Relaxed point defects in GaSe (P-3m1)

Each is one defect in a periodic cell, named by the atoms that it adds and removes. Nearby atoms may have rearranged, and its site needn't be the most stable one. Unless it was free, the lattice is the bulk crystal's, which may come from another functional.

One interstitial Se atom (Ga24Se25, charge +3, atomic moments summing to 0.7 μB), loosely relaxed in r2SCAN+rVV10:
49
Lattice="7.5384 0 -7.9959 -3.7692 6.5285 -7.9959 3.7692 6.5285 7.9959" pbc="T T T"
Ga 3.792 6.541 -15.176
Se 3.99 6.317 -11.914
Se 1.876 7.693 -10.178
Se 3.74 4.485 -10.071
Se 5.536 7.557 -10.095
Ga 5.756 3.218 -9.207
Ga -0.061 6.528 -9.227
Ga 5.623 9.92 -9.248
Ga 3.618 6.648 -8.797
Ga 0.125 6.578 -6.815
Ga 5.672 9.691 -6.779
Ga 1.896 3.297 -6.735
Ga 5.617 3.262 -6.745
Ga 7.548 6.482 -6.736
Ga 1.93 9.835 -6.677
Ga 3.757 6.54 -6.423
Se -1.884 5.391 -6.033
Se 7.595 2.053 -5.779
Se 5.788 11.994 -5.848
Se 7.561 8.681 -5.655
Se 3.771 2.183 -5.611
Se 0.028 8.692 -5.599
Se 1.819 5.405 -5.488
Se 5.719 5.387 -5.531
Se 3.82 8.786 -5.473
Se 1.935 1.117 -2.502
Se 9.339 7.692 -2.522
Se -0.048 10.828 -2.519
Se 0.005 4.33 -2.399
Se 3.787 4.362 -2.359
Se 7.499 4.387 -2.363
Se 1.849 7.55 -2.428
Se 5.63 7.646 -2.372
Se 3.733 10.903 -2.407
Ga 1.832 9.751 -1.354
Ga 1.909 3.237 -1.264
Ga 7.545 6.577 -1.262
Ga 0.066 6.444 -1.183
Ga 3.747 6.527 -1.22
Ga 5.501 9.764 -1.191
Ga 5.639 3.373 -1.101
Ga 1.885 9.631 1.065
Ga 1.975 3.254 1.178
Ga 3.781 6.511 1.205
Ga 7.506 6.578 1.188
Se 3.758 8.703 2.32
Se 1.904 5.393 2.364
Se 5.683 5.502 2.404
Ga 3.745 6.555 6.435

One interstitial Se atom (Ga24Se25, charge -1, atomic moments summing to 0.6 μB), loosely relaxed in r2SCAN+rVV10:
49
Lattice="7.5384 0 -7.9959 -3.7692 6.5285 -7.9959 3.7692 6.5285 7.9959" pbc="T T T"
Ga 3.801 6.57 -14.874
Se 5.991 7.802 -10.851
Se 3.774 4.165 -10.729
Se 1.725 7.719 -10.738
Ga 2.838 5.998 -9.422
Ga 0.012 6.583 -9.352
Ga 5.742 9.68 -9.381
Ga 5.621 3.397 -9.288
Se 4.558 6.964 -8.251
Ga 1.928 3.31 -6.937
Ga 7.522 6.533 -6.925
Ga 0.071 6.587 -6.911
Ga 2.02 9.756 -6.874
Ga 5.673 9.755 -6.916
Ga 5.668 3.391 -6.837
Ga 3.874 6.583 -6.078
Se 3.784 2.218 -5.768
Se -1.831 5.471 -5.777
Se 7.587 8.705 -5.751
Se 0.083 8.755 -5.767
Se 5.705 11.986 -5.757
Se 7.567 2.222 -5.747
Se 1.826 5.406 -5.595
Se 5.883 5.377 -5.381
Se 3.835 8.933 -5.403
Se 3.76 10.911 -2.464
Se 0.052 10.968 -2.452
Se 1.852 1.138 -2.447
Se 3.832 4.34 -2.375
Se 7.626 4.338 -2.441
Se 0.008 4.386 -2.444
Se 1.988 7.619 -2.438
Se 5.683 7.565 -2.438
Se 9.45 7.68 -2.384
Ga -0.056 6.623 -1.398
Ga 5.679 9.792 -1.381
Ga 5.784 3.179 -1.32
Ga 1.892 3.301 -1.292
Ga 3.817 6.529 -1.276
Ga 7.592 6.515 -1.302
Ga 1.891 9.807 -1.331
Ga 1.928 3.31 1.121
Ga 3.81 6.535 1.121
Ga 7.587 6.543 1.107
Ga 1.909 9.804 1.086
Se 5.707 5.448 2.239
Se 3.816 8.733 2.225
Se 1.926 5.481 2.263
Ga 3.794 6.566 6.715

One interstitial Se atom (Ga24Se25, charge -3, atomic moments summing to 0.6 μB), loosely relaxed in r2SCAN+rVV10:
49
Lattice="7.5384 0 -7.9959 -3.7692 6.5285 -7.9959 3.7692 6.5285 7.9959" pbc="T T T"
Ga 3.741 6.462 -14.956
Se 5.703 7.248 -10.949
Se 3.738 4.132 -10.611
Se 1.965 7.56 -10.454
Ga 3.979 6.379 -9.459
Ga 5.638 3.225 -9.359
Ga 0.101 6.535 -9.252
Ga 5.704 11.02 -9.048
Se 5.439 8.805 -8.221
Ga 7.393 6.568 -6.985
Ga 3.604 6.718 -6.985
Ga 1.887 3.283 -6.892
Ga 5.596 3.312 -6.932
Ga 0.037 6.472 -6.833
Ga 2.059 9.672 -6.783
Ga 5.584 9.672 -6.062
Se 3.761 2.16 -5.759
Se 7.482 2.154 -5.794
Se -1.922 5.353 -5.813
Se 5.534 5.481 -5.807
Se 0.024 8.68 -5.732
Se 1.822 5.339 -5.623
Se 5.65 12.066 -5.579
Se 7.689 8.543 -5.472
Se 3.603 8.732 -5.111
Se 7.425 4.386 -2.7
Se 0.156 10.89 -2.732
Se 2.008 1.06 -2.466
Se 1.861 7.513 -2.461
Se 9.488 7.589 -2.503
Se 0.064 4.223 -2.422
Se 5.625 7.573 -2.41
Se 3.856 4.244 -2.312
Se 3.77 10.865 -2.344
Ga 7.612 6.439 -1.373
Ga -0.147 6.515 -1.442
Ga 1.77 9.722 -1.379
Ga 1.935 3.173 -1.264
Ga 3.755 6.458 -1.308
Ga 5.682 9.744 -1.31
Ga 5.924 3.154 -1.244
Ga 1.883 3.215 1.137
Ga 3.726 6.471 1.091
Ga 7.556 6.498 1.061
Ga 1.772 9.707 1.063
Se 1.817 5.413 2.204
Se 5.661 5.441 2.207
Se 3.745 8.674 2.166
Ga 3.828 6.435 6.6

Ga in place of one Se atom (Ga25Se23, charge +1), loosely relaxed in r2SCAN+rVV10:
48
Lattice="7.5384 0 -7.9959 -3.7692 6.5285 -7.9959 3.7692 6.5285 7.9959" pbc="T T T"
Ga 3.98 6.538 -14.575
Se 1.92 7.635 -10.49
Se 5.625 7.643 -10.412
Se 3.807 4.314 -10.252
Ga 0.002 6.501 -9.303
Ga 3.761 6.549 -9.241
Ga 5.636 9.795 -9.207
Ga 5.686 3.271 -9
Ga 1.83 3.239 -6.787
Ga 0.03 6.484 -6.849
Ga 3.71 6.611 -6.814
Ga 7.466 6.556 -6.809
Ga 1.874 9.804 -6.839
Ga 5.644 9.804 -6.78
Ga 5.671 3.425 -6.511
Se 1.892 5.443 -5.665
Se -0.047 8.673 -5.691
Se 3.691 2.173 -5.615
Se -1.731 5.307 -5.603
Se 5.559 5.64 -5.569
Se 7.547 8.712 -5.646
Se 3.713 8.764 -5.636
Se 5.67 11.964 -5.612
Ga 7.216 2.017 -5.23
Se 1.85 1.011 -2.426
Se -0.08 4.338 -2.365
Se 3.728 4.333 -2.369
Se 7.536 4.36 -2.397
Se 1.86 7.602 -2.407
Se 5.649 7.604 -2.361
Se 3.771 10.85 -2.42
Se -0.013 10.914 -2.291
Se 9.455 7.634 -2.178
Ga 1.805 3.192 -1.384
Ga 5.653 3.256 -1.273
Ga -0.017 6.534 -1.251
Ga 3.74 6.531 -1.242
Ga 7.514 6.525 -1.177
Ga 1.891 9.772 -1.234
Ga 5.624 9.777 -1.207
Ga 1.988 3.266 1.046
Ga 3.759 6.493 1.183
Ga 7.541 6.519 1.246
Ga 1.917 9.721 1.186
Se 1.798 5.347 2.294
Se 5.611 5.404 2.344
Se 3.753 8.614 2.382
Ga 3.812 6.53 6.944

Ga in place of one Se atom (Ga25Se23, charge +3), relaxed in r2SCAN+rVV10:
48
Lattice="7.5384 0 -7.9959 -3.7692 6.5285 -7.9959 3.7692 6.5285 7.9959" pbc="T T T"
Ga 3.774 6.262 -14.954
Se 3.783 4.359 -10.278
Se 1.925 7.635 -10.265
Se 5.626 7.638 -10.35
Ga 5.74 3.223 -9.357
Ga -0.069 6.466 -9.225
Ga 5.639 9.805 -9.172
Ga 3.841 6.52 -9.119
Ga 5.499 3.37 -6.925
Ga 1.814 3.295 -6.754
Ga 7.533 6.52 -6.814
Ga -0.005 6.552 -6.789
Ga 3.73 6.56 -6.697
Ga 5.644 9.722 -6.737
Ga 1.918 9.816 -6.726
Se 3.81 2.164 -5.663
Se 5.671 5.405 -5.63
Se -1.912 5.461 -5.645
Se 1.844 5.462 -5.598
Se -0.053 8.727 -5.63
Se 7.536 8.667 -5.604
Se 5.676 12.011 -5.624
Se 3.752 8.722 -5.529
Ga 6.77 1.786 -4.583
Se 1.912 1.07 -2.471
Se 0.009 4.382 -2.466
Se 9.4 7.6 -2.464
Se 7.542 4.329 -2.379
Se 3.797 4.369 -2.364
Se 1.889 7.627 -2.388
Se 5.646 7.628 -2.388
Se 3.775 10.857 -2.369
Se 0.001 10.863 -2.312
Ga 1.863 3.245 -1.392
Ga 0.026 6.541 -1.252
Ga 7.52 6.544 -1.261
Ga 5.666 3.34 -1.155
Ga 3.767 6.563 -1.217
Ga 1.906 9.766 -1.188
Ga 5.646 9.768 -1.188
Ga 2.148 3.424 1.016
Ga 7.534 6.504 1.169
Ga 3.8 6.56 1.214
Ga 1.889 9.728 1.239
Se 1.873 5.397 2.344
Se 5.672 5.467 2.388
Se 3.767 8.686 2.441
Ga 3.766 6.584 6.615

Ga in place of one Se atom (Ga25Se23, charge -3), loosely relaxed in r2SCAN+rVV10:
48
Lattice="7.5384 0 -7.9959 -3.7692 6.5285 -7.9959 3.7692 6.5285 7.9959" pbc="T T T"
Ga 3.755 6.896 -14.584
Se 3.746 4.346 -10.429
Se 1.827 7.598 -10.37
Se 5.676 7.562 -10.407
Ga 3.749 6.504 -9.28
Ga 5.662 9.765 -9.3
Ga -0.06 6.53 -9.181
Ga 5.616 3.282 -9.044
Ga 3.783 6.503 -6.857
Ga 5.637 9.803 -6.881
Ga 1.89 3.247 -6.839
Ga -0.034 6.512 -6.762
Ga 7.532 6.52 -6.779
Ga 1.847 9.771 -6.845
Ga 5.954 3.076 -6.596
Se 3.768 8.696 -5.752
Se 3.697 2.171 -5.669
Se 1.906 5.42 -5.696
Se 5.622 5.489 -5.679
Se 0.061 8.683 -5.664
Se 7.515 8.735 -5.702
Se 5.6 11.911 -5.714
Se -1.876 5.387 -5.644
Ga 7.503 2.167 -4.89
Se 3.769 4.351 -2.405
Se 7.537 4.379 -2.405
Se 1.88 7.591 -2.381
Se 5.654 7.62 -2.396
Se -0.01 10.863 -2.428
Se 3.74 10.882 -2.381
Se 1.845 1.086 -2.313
Se 0.01 4.309 -2.3
Se 9.428 7.633 -2.309
Ga 5.645 3.279 -1.27
Ga 1.851 9.783 -1.256
Ga 5.654 9.807 -1.262
Ga 0.006 6.477 -1.2
Ga 3.783 6.508 -1.249
Ga 7.552 6.552 -1.203
Ga 1.91 3.255 -1.021
Ga 3.731 6.511 1.17
Ga 7.508 6.535 1.215
Ga 1.864 9.823 1.165
Ga 1.551 3.06 1.435
Se 5.611 5.413 2.312
Se 1.894 5.492 2.332
Se 3.755 8.711 2.272
Ga 3.753 6.495 6.951

Ga in place of one Se atom (Ga25Se23, charge +2, atomic moments summing to 0.6 μB), relaxed in r2SCAN+rVV10:
48
Lattice="7.5384 0 -7.9959 -3.7692 6.5285 -7.9959 3.7692 6.5285 7.9959" pbc="T T T"
Ga 3.905 6.728 -14.852
Se 5.618 7.641 -10.371
Se 3.77 4.349 -10.308
Se 1.904 7.614 -10.318
Ga 5.727 3.216 -9.378
Ga -0.057 6.477 -9.226
Ga 3.8 6.525 -9.163
Ga 5.687 9.782 -9.145
Ga 5.52 3.341 -6.94
Ga 1.839 3.246 -6.771
Ga 0.004 6.516 -6.782
Ga 7.525 6.513 -6.831
Ga 3.727 6.568 -6.737
Ga 1.861 9.785 -6.708
Ga 5.687 9.819 -6.718
Se 3.818 2.165 -5.664
Se 5.658 5.405 -5.659
Se -1.892 5.453 -5.657
Se 5.755 12.093 -5.69
Se 1.872 5.427 -5.625
Se -0.075 8.675 -5.621
Se 3.766 8.736 -5.57
Se 7.547 8.658 -5.614
Ga 7.074 2.451 -4.414
Se 1.914 1.039 -2.5
Se 0.017 4.356 -2.473
Se 3.783 4.325 -2.352
Se 1.89 7.613 -2.398
Se 5.633 7.607 -2.394
Se 9.407 7.57 -2.45
Se 3.778 10.852 -2.377
Se 7.529 4.309 -2.286
Se -0.001 10.858 -2.329
Ga 1.86 3.19 -1.354
Ga 0.019 6.519 -1.274
Ga 3.756 6.521 -1.222
Ga 7.51 6.581 -1.227
Ga 1.904 9.765 -1.202
Ga 5.637 9.76 -1.203
Ga 5.614 3.253 -1.124
Ga 1.803 3.052 1.096
Ga 3.761 6.474 1.206
Ga 7.553 6.497 1.203
Ga 1.877 9.76 1.225
Se 1.809 5.265 2.251
Se 5.66 5.441 2.382
Se 3.754 8.642 2.393
Ga 3.794 6.558 6.679

Ga in place of one Se atom (Ga25Se23, charge -2, atomic moments summing to 0.5 μB), loosely relaxed in r2SCAN+rVV10:
48
Lattice="7.5384 0 -7.9959 -3.7692 6.5285 -7.9959 3.7692 6.5285 7.9959" pbc="T T T"
Ga 3.758 6.662 -14.539
Se 3.786 4.323 -10.383
Se 1.841 7.602 -10.426
Se 5.652 7.581 -10.443
Ga 3.743 6.515 -9.294
Ga 5.655 9.769 -9.304
Ga -0.032 6.525 -9.203
Ga 5.632 3.266 -8.994
Ga 3.754 6.531 -6.869
Ga 1.877 9.782 -6.865
Ga 5.628 9.78 -6.881
Ga 1.858 3.249 -6.84
Ga -0.009 6.518 -6.777
Ga 7.514 6.533 -6.784
Ga 5.753 3.186 -6.525
Se 1.907 5.42 -5.694
Se 3.763 8.698 -5.736
Se 7.514 8.737 -5.699
Se 5.569 11.866 -5.664
Se 3.638 2.144 -5.638
Se -1.825 5.35 -5.628
Se 5.589 5.543 -5.647
Se 0.113 8.687 -5.645
Ga 7.525 2.17 -5.265
Se 3.739 4.335 -2.387
Se 7.539 4.364 -2.44
Se 1.874 7.591 -2.386
Se 5.653 7.618 -2.397
Se -0.01 10.896 -2.399
Se 3.745 10.88 -2.395
Se 1.841 1.098 -2.268
Se -0.006 4.301 -2.254
Se 9.446 7.63 -2.252
Ga 5.652 3.269 -1.294
Ga 3.777 6.51 -1.254
Ga 1.856 9.783 -1.261
Ga 5.649 9.803 -1.262
Ga -0.013 6.503 -1.214
Ga 7.538 6.531 -1.213
Ga 1.902 3.264 -1.008
Ga 3.747 6.538 1.164
Ga 7.505 6.51 1.213
Ga 1.878 9.79 1.16
Ga 1.754 3.179 1.457
Se 5.603 5.41 2.308
Se 1.904 5.543 2.35
Se 3.753 8.71 2.303
Ga 3.769 6.497 6.983

Se in place of one Ga atom (Ga23Se25, charge -1), loosely relaxed in r2SCAN+rVV10:
48
Lattice="7.5384 0 -7.9959 -3.7692 6.5285 -7.9959 3.7692 6.5285 7.9959" pbc="T T T"
Se 3.947 6.628 -15.445
Se 3.717 4.404 -10.408
Se 1.851 7.629 -10.277
Se 5.651 7.72 -10.275
Ga 5.627 3.298 -9.357
Ga 3.775 6.548 -9.197
Ga -0.068 6.532 -9.111
Ga 5.652 9.893 -9.047
Ga 5.602 3.201 -6.946
Ga 1.886 3.223 -6.757
Ga 3.773 6.457 -6.79
Ga 7.528 6.515 -6.778
Ga 1.873 9.735 -6.747
Ga -0.158 6.423 -6.649
Ga 5.607 9.906 -6.607
Se 7.538 1.971 -5.971
Se 3.815 2.146 -5.677
Se 5.685 5.319 -5.692
Se 1.911 5.406 -5.653
Se 3.741 8.6 -5.625
Se -0.023 8.675 -5.601
Se 7.489 8.659 -5.591
Se 5.444 11.852 -5.266
Se -1.678 5.305 -5.187
Se 2.065 1.181 -2.609
Se 9.262 7.701 -2.616
Se 0.058 4.387 -2.352
Se 3.819 4.42 -2.401
Se 7.551 4.344 -2.327
Se 5.674 7.622 -2.282
Se 0.009 10.926 -2.287
Se 3.713 10.88 -2.27
Se 1.879 7.728 -2.247
Ga 1.965 3.27 -1.29
Ga 5.646 3.291 -1.173
Ga -0.001 6.572 -1.189
Ga 3.759 6.555 -1.184
Ga 5.648 9.826 -1.178
Ga 7.595 6.521 -1.149
Ga 1.877 9.896 -0.988
Ga 1.957 3.203 1.124
Ga 3.756 6.46 1.217
Ga 7.667 6.411 1.312
Ga 1.872 9.895 1.455
Se 1.853 5.349 2.332
Se 5.626 5.399 2.338
Se 3.796 8.613 2.368
Ga 3.768 6.806 6.224

Se in place of one Ga atom (Ga23Se25, charge -3), loosely relaxed in r2SCAN+rVV10:
48
Lattice="7.5384 0 -7.9959 -3.7692 6.5285 -7.9959 3.7692 6.5285 7.9959" pbc="T T T"
Se 3.775 4.367 -10.342
Se 1.817 7.629 -10.318
Se 5.643 7.699 -10.279
Ga 5.675 3.18 -9.242
Ga 3.745 6.558 -9.223
Ga -0.087 6.538 -9.143
Ga 5.685 9.944 -9.115
Se 6.958 0.127 -7.58
Ga 5.881 2.914 -6.826
Ga 1.94 3.245 -6.802
Ga 3.779 6.51 -6.832
Ga 7.505 6.544 -6.775
Ga 1.87 9.796 -6.764
Ga -0.149 6.461 -6.706
Ga 5.64 9.995 -6.671
Se 5.636 5.376 -5.783
Se 3.828 2.166 -5.671
Se 1.902 5.435 -5.706
Se 3.752 8.656 -5.695
Se 0.005 8.686 -5.643
Se 7.494 8.727 -5.649
Se -1.819 5.418 -5.411
Se 7.575 2.442 -5.228
Se 5.357 11.797 -5.164
Se 9.227 7.727 -2.732
Se 1.954 1.154 -2.514
Se -0.01 10.797 -2.541
Se 5.631 7.621 -2.366
Se 0.019 4.366 -2.328
Se 3.707 4.351 -2.281
Se 7.525 4.404 -2.304
Se 1.861 7.674 -2.321
Se 3.71 10.873 -2.278
Ga 5.638 3.286 -1.176
Ga -0.014 6.561 -1.184
Ga 3.753 6.568 -1.208
Ga 7.615 6.594 -1.183
Ga 5.656 9.791 -1.216
Ga 1.817 3.199 -1.109
Ga 1.801 9.863 -1.113
Ga 3.779 6.537 1.181
Ga 7.849 6.497 1.235
Ga 1.762 3.167 1.34
Ga 1.828 9.957 1.322
Se 1.903 5.476 2.291
Se 5.655 5.471 2.261
Se 3.786 8.716 2.283
Ga 3.643 6.605 6.213

Se in place of one Ga atom (Ga23Se25, charge -5), loosely relaxed in r2SCAN+rVV10:
48
Lattice="7.5384 0 -7.9959 -3.7692 6.5285 -7.9959 3.7692 6.5285 7.9959" pbc="T T T"
Se 2.012 7.693 -10.504
Se 3.737 4.38 -10.236
Se 5.626 7.674 -10.215
Ga 5.696 3.296 -9.154
Ga 3.653 6.59 -9.161
Ga 5.666 9.91 -9.158
Ga -0.211 6.921 -9.032
Se -3 6.386 -7.769
Ga 1.708 9.639 -6.797
Ga 5.809 3.19 -6.734
Ga 3.694 6.496 -6.734
Ga 7.629 6.546 -6.745
Ga 5.627 9.924 -6.713
Ga 1.875 3.349 -6.649
Ga 0.013 5.977 -6.626
Se 3.826 2.156 -5.687
Se 5.672 5.47 -5.742
Se -0.092 8.458 -5.679
Se 3.709 8.698 -5.675
Se 7.458 8.715 -5.604
Se 5.611 11.932 -5.476
Se 7.556 2.394 -5.399
Se 2.143 5.346 -5.276
Se -1.766 5.258 -5.021
Se 1.836 1.278 -3.108
Se -0.044 10.785 -2.573
Se 9.287 7.725 -2.471
Se 0.029 4.439 -2.256
Se 3.776 4.387 -2.273
Se 7.511 4.454 -2.283
Se 1.9 7.771 -2.257
Se 3.702 11.041 -2.277
Se 5.651 7.726 -2.201
Ga 1.897 3.041 -1.35
Ga 5.646 3.197 -1.209
Ga 0.043 6.633 -1.14
Ga 3.744 6.604 -1.139
Ga 7.565 6.596 -1.094
Ga 5.526 9.981 -1.069
Ga 1.835 10.089 -1.04
Ga 1.658 2.123 0.883
Ga 3.693 6.515 1.245
Ga 7.642 6.439 1.324
Ga 1.806 10.026 1.409
Se 1.892 5.34 2.222
Se 5.603 5.354 2.269
Se 3.719 8.71 2.314
Ga 3.891 6.645 6.025

Se in place of one Ga atom (Ga23Se25, charge -2, atomic moments summing to 0.6 μB), loosely relaxed in r2SCAN+rVV10:
48
Lattice="7.5384 0 -7.9959 -3.7692 6.5285 -7.9959 3.7692 6.5285 7.9959" pbc="T T T"
Se 3.758 4.353 -10.35
Se 1.864 7.616 -10.306
Se 5.651 7.676 -10.298
Ga 5.664 3.25 -9.231
Ga -0.084 6.537 -9.156
Ga 3.77 6.533 -9.205
Ga 5.688 9.876 -9.126
Se -3.33 6.544 -7.477
Ga 5.698 3.212 -6.802
Ga 1.875 3.26 -6.759
Ga 3.758 6.498 -6.804
Ga 7.521 6.544 -6.773
Ga 1.849 9.752 -6.769
Ga -0.228 6.448 -6.71
Ga 5.64 9.949 -6.68
Se 3.785 2.179 -5.669
Se 1.894 5.448 -5.683
Se 5.649 5.416 -5.673
Se 3.749 8.66 -5.676
Se 7.5 2.191 -5.585
Se -0.034 8.669 -5.629
Se 7.496 8.706 -5.616
Se 5.485 11.887 -5.334
Se -1.629 5.276 -5.166
Se 2.036 1.164 -2.635
Se 9.306 7.68 -2.545
Se -0.004 10.813 -2.494
Se 3.766 4.368 -2.355
Se 0.045 4.351 -2.313
Se 7.543 4.357 -2.328
Se 5.67 7.605 -2.289
Se 1.88 7.684 -2.269
Se 3.722 10.869 -2.296
Ga 1.909 3.189 -1.206
Ga 5.643 3.272 -1.191
Ga -0.002 6.548 -1.187
Ga 3.757 6.529 -1.189
Ga 5.642 9.808 -1.176
Ga 7.601 6.526 -1.142
Ga 1.826 9.9 -1.074
Ga 1.818 3.16 1.224
Ga 3.753 6.488 1.206
Ga 7.668 6.455 1.308
Ga 1.839 9.95 1.378
Se 1.862 5.411 2.318
Se 5.628 5.417 2.318
Se 3.765 8.647 2.321
Ga 3.797 6.626 6.264

Se in place of one Ga atom (Ga23Se25, charge -4, atomic moments summing to 0.6 μB), loosely relaxed in r2SCAN+rVV10:
48
Lattice="7.5384 0 -7.9959 -3.7692 6.5285 -7.9959 3.7692 6.5285 7.9959" pbc="T T T"
Se 1.894 7.653 -10.392
Se 5.62 7.671 -10.254
Se 3.75 4.378 -10.25
Ga 3.682 6.587 -9.171
Ga 5.658 9.898 -9.163
Ga 5.695 3.275 -9.148
Ga -0.222 6.709 -9.068
Se -3.071 6.402 -7.737
Ga 3.747 6.523 -6.758
Ga 1.746 9.709 -6.785
Ga 5.808 3.206 -6.717
Ga 1.891 3.303 -6.682
Ga 7.621 6.549 -6.74
Ga 5.635 9.95 -6.714
Ga 0.046 6.189 -6.615
Se 3.822 2.175 -5.679
Se 5.673 5.479 -5.706
Se -0.09 8.531 -5.69
Se 3.719 8.709 -5.68
Se 7.479 8.74 -5.617
Se 2.095 5.374 -5.401
Se 5.597 11.942 -5.45
Se 7.524 2.394 -5.341
Se -1.67 5.301 -5.131
Se 1.943 1.237 -2.966
Se -0.046 10.784 -2.571
Se 9.292 7.721 -2.497
Se 0.013 4.417 -2.281
Se 3.749 4.393 -2.261
Se 7.503 4.435 -2.299
Se 1.879 7.734 -2.277
Se 3.702 10.978 -2.284
Se 5.65 7.695 -2.239
Ga 1.863 3.101 -1.294
Ga 5.639 3.236 -1.197
Ga 0.015 6.611 -1.145
Ga 3.74 6.609 -1.135
Ga 7.569 6.585 -1.112
Ga 5.563 9.918 -1.105
Ga 1.812 10.004 -1.07
Ga 1.59 2.141 0.923
Ga 3.702 6.523 1.255
Ga 7.655 6.459 1.317
Ga 1.841 9.988 1.389
Se 1.892 5.347 2.214
Se 5.621 5.394 2.292
Se 3.753 8.706 2.351
Ga 3.869 6.637 6.047

One interstitial Ga atom (Ga49Se48, charge +2, atomic moments summing to 0.7 μB), relaxed in r2SCAN+rVV10:
97
Lattice="5.6538 -9.7927 7.9959 -11.3077 0 7.9959 -7.5384 -13.057 0" pbc="T T T"
Ga -7.544 -13.05 0.906
Ga -5.588 -9.768 1.135
Ga -1.88 -3.326 1.142
Ga -3.764 -6.537 1.207
Se -5.689 -14.126 2.157
Se -7.537 -10.906 2.157
Se -1.865 -1.067 2.16
Se -5.649 -7.636 2.347
Se -3.751 -4.348 2.347
Se -0.007 -4.344 2.347
Se -3.775 -10.88 2.356
Se -1.887 -7.615 2.372
Ga -7.538 -13.058 3.998
Se -5.685 -18.463 5.601
Se -11.301 -15.235 5.64
Se -3.772 -15.238 5.631
Se -13.153 -11.968 5.617
Se -1.903 -11.976 5.64
Se -11.287 -8.716 5.643
Se -7.531 -8.714 5.649
Se -3.786 -8.709 5.648
Se -0.04 -8.686 5.6
Se -9.416 -5.472 5.609
Se -5.651 -5.443 5.623
Se -1.889 -5.422 5.649
Se -7.535 -2.182 5.607
Se -7.539 -15.209 5.839
Se -9.388 -11.989 5.839
Se -5.673 -11.991 5.836
Ga -3.793 -19.572 6.713
Ga -15.069 -13.049 6.716
Ga 1.86 -9.769 6.715
Ga -9.43 -3.28 6.714
Ga -1.877 -16.327 6.778
Ga -11.36 -13.103 6.847
Ga -3.708 -13.112 6.85
Ga -0.005 -13.059 6.777
Ga -13.183 -9.794 6.783
Ga -1.894 -9.793 6.786
Ga -11.307 -6.529 6.778
Ga -7.53 -6.521 6.783
Ga -3.775 -6.521 6.788
Ga -0.002 -6.522 6.782
Ga -5.66 -3.271 6.778
Ga -5.588 -16.352 6.851
Ga -9.488 -16.346 6.861
Ga -9.411 -9.726 6.85
Ga -5.658 -9.732 6.853
Ga -7.533 -13.065 7.09
Ga -3.833 -19.556 9.14
Ga -15.025 -13.012 9.145
Ga 1.824 -9.738 9.142
Ga -9.435 -3.332 9.141
Ga -7.545 -19.58 9.214
Ga -13.202 -16.32 9.208
Ga -1.882 -16.328 9.21
Ga 0.01 -13.057 9.205
Ga -13.185 -9.788 9.214
Ga -1.879 -9.791 9.215
Ga -11.316 -6.537 9.208
Ga -7.539 -6.528 9.213
Ga -3.77 -6.519 9.218
Ga -9.448 -16.328 9.284
Ga -5.629 -16.336 9.278
Ga -11.315 -13.066 9.276
Ga -3.743 -13.082 9.276
Ga -9.416 -9.778 9.278
Ga -5.652 -9.781 9.28
Ga -7.532 -13.067 9.477
Se -7.559 -4.342 10.348
Se -5.65 -20.67 10.36
Se -11.344 -17.416 10.4
Se -7.538 -17.415 10.386
Se -3.738 -17.444 10.391
Se -1.844 -14.164 10.391
Se -13.231 -14.147 10.374
Se -11.311 -10.876 10.385
Se -3.754 -10.883 10.378
Se 0.018 -10.874 10.352
Se -9.43 -7.586 10.382
Se -5.653 -7.591 10.388
Se -1.883 -7.614 10.36
Se -9.469 -14.168 10.477
Se -5.6 -14.181 10.472
Se -7.536 -10.836 10.469
Se -11.261 -21.739 13.511
Se -5.656 -12.014 13.518
Se -7.592 -8.669 13.515
Se -13.192 -18.492 13.601
Se -9.386 -18.492 13.587
Se -7.539 -15.26 13.6
Se -11.308 -15.236 13.628
Se -9.438 -11.967 13.609
Ga -5.66 -9.783 14.511
Ga -11.282 -19.58 14.703
Ga -7.54 -13.07 14.707
Ga -9.422 -16.332 14.77
